Relaxed structures from a DFT study of Bi on Al's site at the 1/2⟨110⟩ edge dislocation in Al (Fm-3m)

They can include metastable forms and reference structures, such as a clean host or a free molecule. Learned potentials proposed many of the starting structures, and made any amorphous part.

The defect in the perfect supercell (Al287Bi), relaxed in PBEsol with the first 48 atoms held:
288
Lattice="22.7141 0 0 11.357 20.8642 0 0 0 9.8355" pbc="T T T"
Al 5.679 6.955 0
Al 8.518 6.955 0
Al 11.357 6.955 0
Al 14.196 6.955 0
Al 9.937 2.318 0.82
Al 18.455 9.273 0.82
Al 21.294 9.273 0.82
Al 24.134 9.273 0.82
Al 21.294 16.228 0.82
Al 8.518 4.637 1.639
Al 11.357 4.637 1.639
Al 19.875 11.591 1.639
Al 22.714 11.591 1.639
Al 9.937 0 2.459
Al 7.098 6.955 2.459
Al 9.937 6.955 2.459
Al 12.777 6.955 2.459
Al 21.294 13.91 2.459
Al 17.036 9.273 3.279
Al 19.875 9.273 3.279
Al 22.714 9.273 3.279
Al 25.553 9.273 3.279
Al 9.937 4.637 4.098
Al 21.294 11.591 4.098
Al 5.679 6.955 4.918
Al 8.518 6.955 4.918
Al 11.357 6.955 4.918
Al 14.196 6.955 4.918
Al 9.937 2.318 5.737
Al 18.455 9.273 5.737
Al 21.294 9.273 5.737
Al 24.134 9.273 5.737
Al 21.294 16.228 5.737
Al 8.518 4.637 6.557
Al 11.357 4.637 6.557
Al 19.875 11.591 6.557
Al 22.714 11.591 6.557
Al 9.937 0 7.377
Al 7.098 6.955 7.377
Al 9.937 6.955 7.377
Al 12.777 6.955 7.377
Al 21.294 13.91 7.377
Al 17.036 9.273 8.196
Al 19.875 9.273 8.196
Al 22.714 9.273 8.196
Al 25.553 9.273 8.196
Al 9.937 4.637 9.016
Al 21.294 11.591 9.016
Al 2.875 0.018 0.006
Al 5.696 0.005 0.001
Al 8.522 0.002 0
Al 11.352 0.002 0
Al 14.177 0.006 0.002
Al 16.996 0.018 0.008
Al 0.073 0.121 0.036
Al 19.8 0.117 0.038
Al 25.556 6.96 -0.001
Al 8.51 13.87 0.008
Al 11.364 13.871 0.008
Al 14.201 13.904 0.002
Al 17.042 13.906 0
Al 19.877 13.908 -0.001
Al 22.712 13.909 0
Al 25.547 13.906 0
Al 28.387 13.906 0.002
Al 4.272 2.33 0.822
Al 7.104 2.322 0.82
Al 12.77 2.323 0.82
Al 15.601 2.33 0.822
Al 1.449 2.366 0.828
Al 18.425 2.367 0.828
Al 21.293 2.358 0.822
Al 7.096 9.268 0.821
Al 9.937 9.267 0.823
Al 12.779 9.268 0.822
Al 15.616 9.273 0.82
Al 26.973 9.273 0.821
Al 12.774 16.229 0.815
Al 15.625 16.224 0.817
Al 18.46 16.224 0.82
Al 24.127 16.225 0.82
Al 26.962 16.225 0.819
Al 29.813 16.23 0.816
Al 9.932 16.108 0.905
Al 5.683 4.64 1.641
Al 14.191 4.641 1.64
Al 2.851 4.655 1.643
Al 17.023 4.655 1.643
Al 19.869 4.654 1.64
Al 22.718 4.655 1.639
Al 8.514 11.575 1.647
Al 11.359 11.576 1.647
Al 14.2 11.586 1.641
Al 17.038 11.589 1.638
Al 25.55 11.59 1.639
Al 28.388 11.587 1.641
Al 17.057 18.546 1.641
Al 19.879 18.546 1.639
Al 22.708 18.546 1.64
Al 25.529 18.547 1.643
Al 14.241 18.552 1.643
Al 28.344 18.552 1.645
Al 11.435 18.546 1.748
Al 31.151 18.544 1.744
Al 21.294 -0.002 2.437
Al 1.452 0.021 2.468
Al 4.276 0.007 2.463
Al 7.106 0.003 2.46
Al 12.767 0.004 2.461
Al 15.596 0.009 2.465
Al 18.419 0.021 2.47
Al 4.261 6.959 2.459
Al 15.613 6.959 2.46
Al 18.454 6.959 2.459
Al 21.294 6.962 2.457
Al 24.135 6.96 2.459
Al 9.936 13.864 2.494
Al 12.781 13.905 2.46
Al 15.623 13.905 2.456
Al 18.459 13.907 2.458
Al 24.131 13.907 2.458
Al 26.965 13.904 2.456
Al 29.809 13.904 2.462
Al 2.85 2.332 3.284
Al 5.684 2.323 3.28
Al 8.52 2.32 3.278
Al 11.354 2.32 3.28
Al 14.19 2.324 3.28
Al 17.023 2.331 3.287
Al 19.87 2.331 3.268
Al 22.718 2.329 3.265
Al 5.679 9.273 3.28
Al 8.517 9.268 3.281
Al 11.358 9.268 3.282
Al 14.196 9.272 3.28
Al 11.365 16.214 3.31
Al 14.209 16.219 3.268
Al 17.044 16.224 3.276
Al 19.878 16.225 3.278
Al 22.71 16.227 3.279
Al 25.543 16.225 3.278
Al 28.378 16.219 3.27
Al 31.222 16.212 3.312
Al 4.263 4.64 4.099
Al 7.101 4.638 4.098
Al 12.775 4.639 4.098
Al 15.611 4.641 4.1
Al 18.451 4.643 4.099
Al 24.137 4.643 4.098
Al 21.294 4.656 4.087
Al 7.095 11.585 4.1
Al 9.938 11.572 4.11
Al 12.78 11.585 4.098
Al 15.621 11.588 4.096
Al 18.457 11.589 4.098
Al 24.131 11.59 4.098
Al 26.969 11.588 4.097
Al 12.837 18.547 4.099
Al 15.644 18.546 4.097
Al 18.466 18.544 4.096
Al 21.294 18.546 4.098
Al 24.123 18.548 4.1
Al 26.943 18.546 4.099
Al 29.75 18.546 4.099
Al 32.65 18.546 4.099
Al 0.008 0.016 4.888
Al 2.852 0.009 4.927
Al 5.688 0.003 4.918
Al 8.521 0.001 4.918
Al 11.354 0.003 4.919
Al 14.186 0.004 4.92
Al 17.021 0.009 4.93
Al 19.866 0.015 4.887
Al 17.036 6.956 4.917
Al 19.874 6.96 4.915
Al 22.715 6.96 4.916
Al 25.553 6.955 4.917
Al 8.513 13.899 4.933
Al 11.36 13.898 4.93
Al 14.208 13.897 4.91
Al 17.041 13.905 4.916
Al 19.878 13.908 4.916
Al 22.711 13.908 4.918
Al 25.547 13.905 4.916
Al 28.38 13.895 4.912
Al 1.422 2.324 5.735
Al 4.266 2.324 5.74
Al 7.1 2.321 5.738
Al 12.773 2.321 5.738
Al 15.608 2.323 5.741
Al 18.45 2.323 5.737
Al 21.294 2.364 5.704
Al 7.096 9.268 5.738
Al 9.938 9.266 5.739
Al 12.778 9.269 5.738
Al 15.619 9.269 5.736
Al 26.971 9.269 5.737
Al 12.811 16.207 5.729
Al 15.633 16.219 5.732
Al 18.464 16.224 5.735
Al 24.125 16.225 5.737
Al 26.955 16.221 5.734
Al 29.778 16.207 5.73
Al 9.937 16.23 5.761
Al 11.438 18.547 6.453
Al 31.15 18.55 6.45
Al 2.843 4.641 6.556
Al 5.682 4.638 6.558
Al 14.193 4.639 6.558
Al 17.032 4.642 6.556
Al 19.872 4.652 6.55
Al 22.717 4.652 6.55
Al 8.514 11.573 6.559
Al 11.362 11.574 6.557
Al 14.208 11.573 6.554
Al 17.04 11.587 6.556
Al 25.549 11.588 6.556
Al 28.381 11.572 6.554
Al 14.244 18.54 6.552
Al 17.058 18.545 6.554
Al 19.88 18.546 6.557
Al 22.709 18.546 6.557
Al 25.53 18.546 6.556
Al 28.346 18.541 6.555
Al 21.291 0.121 7.295
Al 4.268 0.003 7.378
Al 7.103 0.003 7.376
Al 12.77 0.004 7.376
Al 15.605 0.004 7.38
Al 18.456 -0.001 7.383
Al 4.259 6.955 7.376
Al 15.616 6.955 7.377
Al 18.453 6.96 7.375
Al 21.295 6.961 7.373
Al 24.136 6.96 7.375
Al 9.937 13.871 7.377
Al 12.807 13.861 7.369
Al 15.631 13.898 7.375
Al 18.462 13.905 7.376
Al 24.127 13.906 7.377
Al 26.958 13.898 7.375
Al 29.781 13.861 7.369
Al 12.773 20.862 7.382
Al 2.844 2.322 8.195
Al 5.684 2.322 8.197
Al 8.52 2.319 8.196
Al 11.354 2.32 8.197
Al 14.189 2.322 8.197
Al 17.03 2.324 8.195
Al 19.866 2.359 8.19
Al 22.721 2.358 8.189
Al 5.676 9.268 8.197
Al 8.518 9.267 8.198
Al 11.359 9.268 8.198
Al 14.199 9.269 8.198
Al 11.432 16.111 8.164
Al 31.155 16.109 8.161
Al 14.235 16.21 8.19
Al 17.054 16.222 8.195
Al 19.88 16.226 8.196
Al 22.709 16.226 8.197
Al 25.535 16.222 8.195
Al 28.354 16.21 8.191
Al 4.263 4.64 9.015
Al 7.101 4.638 9.016
Al 12.774 4.639 9.015
Al 15.611 4.641 9.015
Al 18.447 4.653 9.012
Al 21.294 4.654 9.013
Al 24.14 4.654 9.015
Al 7.092 11.574 9.018
Al 9.937 11.575 9.02
Al 12.784 11.575 9.021
Al 15.62 11.588 9.017
Al 18.458 11.588 9.016
Al 24.131 11.59 9.016
Al 26.969 11.588 9.017
Al 12.921 18.544 9.017
Al 15.675 18.545 9.016
Al 18.476 18.546 9.015
Al 21.294 18.546 9.016
Al 24.111 18.546 9.017
Al 26.912 18.547 9.016
Al 29.663 18.546 9.016
Bi 32.651 18.545 9.017
Al 17.033 6.96 9.834
Al 19.873 6.96 9.834
Al 22.714 6.961 9.834
